Relaxed crystal structures

Bi2Ge3Se6 (R3m), relaxed in r2SCAN+D4:
{"group": "R3m", "cell": {"a": 3.97, "c": 62.638}, "sites": [["Bi", "3a", 0, 0, 0], ["Bi", "3a", 0, 0, 0.269], ["Ge", "3a", 0, 0, 0.4528], ["Ge", "3a", 0, 0, 0.5391], ["Ge", "3a", 0, 0, 0.7292], ["Se", "3a", 0, 0, 0.083], ["Se", "3a", 0, 0, 0.1857], ["Se", "3a", 0, 0, 0.3603], ["Se", "3a", 0, 0, 0.6348], ["Se", "3a", 0, 0, 0.8062], ["Se", "3a", 0, 0, 0.9091]]}

Bi4Ge2Te5 (R-3m), relaxed in r2SCAN+D4:
{"group": "R-3m", "cell": {"a": 4.353, "c": 64.468}, "sites": [["Te", "3a", 0, 0, 0], ["Ge", "6c", 0, 0, 0.3592], ["Te", "6c", 0, 0, 0.718], ["Bi", "6c", 0, 0, 0.0835], ["Te", "6c", 0, 0, 0.444], ["Bi", "6c", 0, 0, 0.8202]]}

Ge3Sb2Se6 (P3m1), relaxed in r2SCAN+D4:
{"group": "P3m1", "cell": {"a": 7.938, "c": 10.336}, "sites": [["Ge", "3d", 0.5141, 0.4859, 0], ["Se", "1b", "1/3", "2/3", 0.1233], ["Se", "3d", 0.8349, 0.1651, 0.1132], ["Sb", "3d", 0.1692, 0.8308, 0.3107], ["Se", "1a", 0, 0, 0.4646], ["Se", "3d", 0.5022, 0.4978, 0.4507], ["Sb", "1b", "1/3", "2/3", 0.6337], ["Ge", "3d", 0.8364, 0.1636, 0.6624], ["Se", "1c", "2/3", "1/3", 0.7968], ["Se", "3d", 0.1619, 0.8381, 0.7846]]}

Bi2Ge3Se6 (C2/m), relaxed in r2SCAN+D4:
{"group": "C2/m", "cell": {"a": 14.478, "b": 3.998, "c": 21.42, "beta": 109.72}, "sites": [["Bi", "4i", 0.3206, 0, 0.088], ["Bi", "4i", 0.1413, 0, 0.4343], ["Ge", "4i", 0.581, 0, 0.0961], ["Ge", "4i", 0.2028, 0, 0.2584], ["Ge", "4i", 0.4618, 0, 0.2747], ["Se", "4i", 0.1353, 0, 0.0014], ["Se", "4i", 0.7598, 0, 0.1641], ["Se", "4i", 0.0417, 0, 0.1662], ["Se", "4i", 0.6525, 0, 0.3209], ["Se", "4i", 0.9407, 0, 0.3468], ["Se", "4i", 0.6334, 0, 0.5208]]}

Ge3Sb2Se6 (C2/m), relaxed in r2SCAN+D4:
{"group": "C2/m", "cell": {"a": 14.373, "b": 3.93, "c": 21.657, "beta": 110.08}, "sites": [["Sb", "4i", 0.317, 0, 0.085], ["Sb", "4i", 0.1422, 0, 0.4309], ["Ge", "4i", 0.5801, 0, 0.0971], ["Ge", "4i", 0.208, 0, 0.2587], ["Ge", "4i", 0.4673, 0, 0.276], ["Se", "4i", 0.1383, 0, 0.0017], ["Se", "4i", 0.7637, 0, 0.1596], ["Se", "4i", 0.045, 0, 0.1678], ["Se", "4i", 0.6609, 0, 0.3218], ["Se", "4i", 0.9481, 0, 0.3502], ["Se", "4i", 0.6268, 0, 0.5094]]}

Bi2Ge3Te6 (C2/m), relaxed in r2SCAN+D4:
{"group": "C2/m", "cell": {"a": 15.371, "b": 4.258, "c": 22.639, "beta": 109.15}, "sites": [["Bi", "4i", 0.3165, 0, 0.086], ["Bi", "4i", 0.143, 0, 0.4365], ["Ge", "4i", 0.5865, 0, 0.1005], ["Ge", "4i", 0.2047, 0, 0.2573], ["Ge", "4i", 0.4727, 0, 0.2756], ["Te", "4i", 0.1285, 0, 0.0015], ["Te", "4i", 0.7682, 0, 0.1702], ["Te", "4i", 0.0372, 0, 0.1682], ["Te", "4i", 0.6634, 0, 0.3265], ["Te", "4i", 0.9427, 0, 0.3476], ["Te", "4i", 0.6335, 0, 0.5252]]}

Bi2Ge3Se6 (R-3m), relaxed in r2SCAN+D4:
{"group": "R-3m", "cell": {"a": 4.066, "c": 59.086}, "sites": [["Ge", "3a", 0, 0, 0], ["Ge", "6c", 0, 0, 0.7212], ["Bi", "6c", 0, 0, 0.4484], ["Se", "6c", 0, 0, 0.3606], ["Se", "6c", 0, 0, 0.0814], ["Se", "6c", 0, 0, 0.8086]]}

Bi2Ge3Se6 (P21/m), relaxed in r2SCAN+D4:
{"group": "P2_1/m", "cell": {"a": 6.955, "b": 4.041, "c": 21.679, "beta": 107.59}, "sites": [["Bi", "2e", 0.1719, 0.25, 0.0818], ["Bi", "2e", 0.8291, 0.25, 0.4266], ["Ge", "2e", 0.6895, 0.75, 0.1029], ["Ge", "2e", 1.0222, 0.25, 0.2622], ["Ge", "2e", 0.5061, 0.75, 0.2636], ["Se", "2e", 0.7436, 0.25, 0.0004], ["Se", "2e", 0.0686, 0.75, 0.1702], ["Se", "2e", 0.5897, 0.25, 0.1658], ["Se", "2e", 0.8978, 0.75, 0.3288], ["Se", "2e", 0.4035, 0.25, 0.3281], ["Se", "2e", 0.7521, 0.75, 0.5075]]}

Bi2Ge3Se6 (Cm), relaxed in r2SCAN+D4:
{"group": "Cm", "cell": {"a": 7.225, "b": 4.046, "c": 19.689, "beta": 97.85}, "sites": [["Bi", "2a", 0, 0, 0], ["Bi", "2a", 0.1069, 0, 0.3092], ["Ge", "2a", 0.2418, 0, 0.8179], ["Ge", "2a", 0.5164, 0, 0.6548], ["Ge", "2a", 0.803, 0, 0.4915], ["Se", "2a", 0.2082, 0, 0.5726], ["Se", "2a", 0.3751, 0, 0.0804], ["Se", "2a", 0.4909, 0, 0.41], ["Se", "2a", 0.6525, 0, 0.8982], ["Se", "2a", 0.7604, 0, 0.2287], ["Se", "2a", 0.9279, 0, 0.7354]]}
